Relaxed structures: Pnma MoO3(100) on Fm-3m KH(110)

3 cells of MoO3(100) on 2 of KH(110), with [001] along [1-10]; the film is strained by +1.9% and +1.7% in the plane and −1.8% along its normal. The learned potential PET-MAD placed the film on the substrate, for up to three pairs of terminations. DFT then relaxed up to 6 Å on each side of the interface, with the rest of the substrate held and the rest of the film rigid, and the same atoms of each slab alone.

The interface (20 H, 20 K, 18 Mo and 54 O atoms), relaxed in r2SCAN+rVV10:
112
Lattice="3.9764 0 0 0 11.247 0 0 0 53.76" pbc="T T F"
K 1.989 2.812 7.403
K 1.989 8.435 7.403
H 1.992 0.001 7.535
H 1.992 5.625 7.535
H 3.97 2.812 9.275
H 3.97 8.435 9.275
K 0.01 0.006 9.364
K 0.01 5.63 9.364
K 1.974 2.811 11.339
K 1.974 8.435 11.339
H 1.988 0 11.397
H 1.988 5.623 11.397
K 0 0 13.329
H 0 2.812 13.329
K 0 5.623 13.329
H 0 8.435 13.329
H 1.988 0 15.317
K 1.988 2.812 15.317
H 1.988 5.623 15.317
K 1.988 8.435 15.317
K 0 0 17.305
H 0 2.812 17.305
K 0 5.623 17.305
H 0 8.435 17.305
H 1.988 0 19.293
K 1.988 2.812 19.293
H 1.988 5.623 19.293
K 1.988 8.435 19.293
H 0.001 2.822 21.248
H 0.002 8.4 21.194
K 0 0.009 21.253
K 3.976 5.598 21.337
H 1.986 11.219 23.145
K 1.994 8.392 23.178
K 1.99 2.826 23.333
H 1.983 5.614 23.365
H 0.011 8.498 24.831
H 0.004 2.619 25.003
K 3.965 11.157 25.078
K 3.955 5.75 25.495
O 1.978 0.162 26.847
O 1.995 4.19 26.847
O 1.99 7.436 26.856
Mo 1.762 0.193 28.532
Mo 1.813 3.958 28.515
Mo 1.803 7.673 28.522
O 0.019 0.19 28.656
O 0.041 3.927 28.652
O 0.035 7.713 28.657
O 2.029 2.058 28.995
O 2.031 9.572 29.006
O 2.01 5.818 29.087
O 2.128 0.194 30.771
O 2.135 3.936 30.787
O 2.134 7.696 30.791
O 0.178 2.063 31.108
O 0.185 5.816 31.121
O 0.179 9.573 31.11
Mo 2.429 2.07 31.294
Mo 2.44 5.816 31.296
Mo 2.429 9.564 31.294
O 2.217 2.067 32.953
O 2.217 5.816 32.953
O 2.217 9.565 32.953
O 0.238 0.197 33.515
O 0.238 3.946 33.515
O 0.238 7.695 33.515
Mo 0.44 0.204 35.179
Mo 0.44 3.953 35.179
Mo 0.44 7.702 35.179
O 2.165 0.25 35.375
O 2.165 3.999 35.375
O 2.165 7.748 35.375
O 0.125 2.095 35.675
O 0.125 5.845 35.675
O 0.125 9.594 35.675
O 0.089 0.211 37.469
O 0.089 3.96 37.469
O 0.089 7.709 37.469
O 2.023 2.064 37.775
O 2.023 5.813 37.775
O 2.023 9.562 37.775
Mo 3.748 2.093 37.967
Mo 3.748 5.842 37.967
Mo 3.748 9.591 37.967
O 3.947 2.095 39.631
O 3.947 5.844 39.631
O 3.947 9.593 39.631
O 1.97 0.228 40.211
O 1.97 3.976 40.211
O 1.97 7.725 40.211
Mo 1.771 0.227 41.873
Mo 1.771 3.976 41.873
Mo 1.771 7.725 41.873
O 0.046 0.224 42.07
O 0.046 3.973 42.07
O 0.046 7.722 42.07
O 2.076 2.099 42.371
O 2.076 5.848 42.371
O 2.076 9.597 42.371
O 2.115 0.224 44.169
O 2.115 3.973 44.169
O 2.115 7.722 44.169
O 0.178 2.097 44.497
O 0.178 5.846 44.497
O 0.178 9.595 44.497
Mo 2.424 2.095 44.679
Mo 2.424 5.844 44.679
Mo 2.424 9.593 44.679
O 2.211 2.099 46.331
O 2.211 5.848 46.331
O 2.211 9.597 46.331

The strained slab of Pnma MoO3(100) alone (18 Mo and 54 O atoms), relaxed in r2SCAN+rVV10:
72
Lattice="3.9764 0 0 0 11.247 0 0 0 33.6" pbc="T T F"
O 2.137 0.216 7.118
O 2.164 3.984 7.103
O 2.137 7.752 7.119
Mo 1.93 0.23 8.772
Mo 1.955 3.983 8.756
Mo 1.93 7.736 8.772
O 0.222 3.985 8.945
O 0.199 0.233 8.962
O 0.199 7.737 8.962
O 2.217 2.108 9.272
O 2.216 5.863 9.272
O 2.222 9.609 9.296
O 2.237 0.232 11.083
O 2.254 3.981 11.074
O 2.237 7.73 11.083
O 0.259 2.112 11.406
O 0.259 5.852 11.406
O 0.264 9.605 11.421
Mo 1.99 2.107 11.594
Mo 1.99 5.855 11.594
Mo 2.513 9.605 11.596
O 2.233 2.108 13.247
O 2.233 5.856 13.247
O 2.233 9.605 13.247
O 0.254 0.237 13.809
O 0.254 3.986 13.809
O 0.254 7.735 13.809
Mo 0.456 0.244 15.473
Mo 0.456 3.993 15.473
Mo 0.456 7.742 15.473
O 2.181 0.29 15.669
O 2.181 4.039 15.669
O 2.181 7.788 15.669
O 0.141 2.136 15.97
O 0.141 5.885 15.97
O 0.141 9.634 15.97
O 0.105 0.252 17.763
O 0.105 4.001 17.763
O 0.105 7.75 17.763
O 2.039 2.104 18.069
O 2.039 5.853 18.069
O 2.039 9.602 18.069
Mo 3.764 2.133 18.261
Mo 3.764 5.882 18.261
Mo 3.764 9.631 18.261
O 3.963 2.135 19.925
O 3.963 5.884 19.925
O 3.963 9.633 19.925
O 1.986 0.268 20.505
O 1.986 4.017 20.505
O 1.986 7.766 20.505
Mo 1.787 0.268 22.167
Mo 1.787 4.016 22.167
Mo 1.787 7.766 22.167
O 0.062 0.265 22.364
O 0.062 4.014 22.364
O 0.062 7.763 22.364
O 2.092 2.139 22.666
O 2.092 5.888 22.666
O 2.092 9.637 22.666
O 2.131 0.265 24.463
O 2.131 4.014 24.463
O 2.131 7.763 24.463
O 0.194 2.137 24.792
O 0.194 5.886 24.792
O 0.194 9.635 24.792
Mo 2.44 2.136 24.973
Mo 2.44 5.885 24.973
Mo 2.44 9.634 24.973
O 2.227 2.139 26.625
O 2.227 5.888 26.625
O 2.227 9.637 26.625
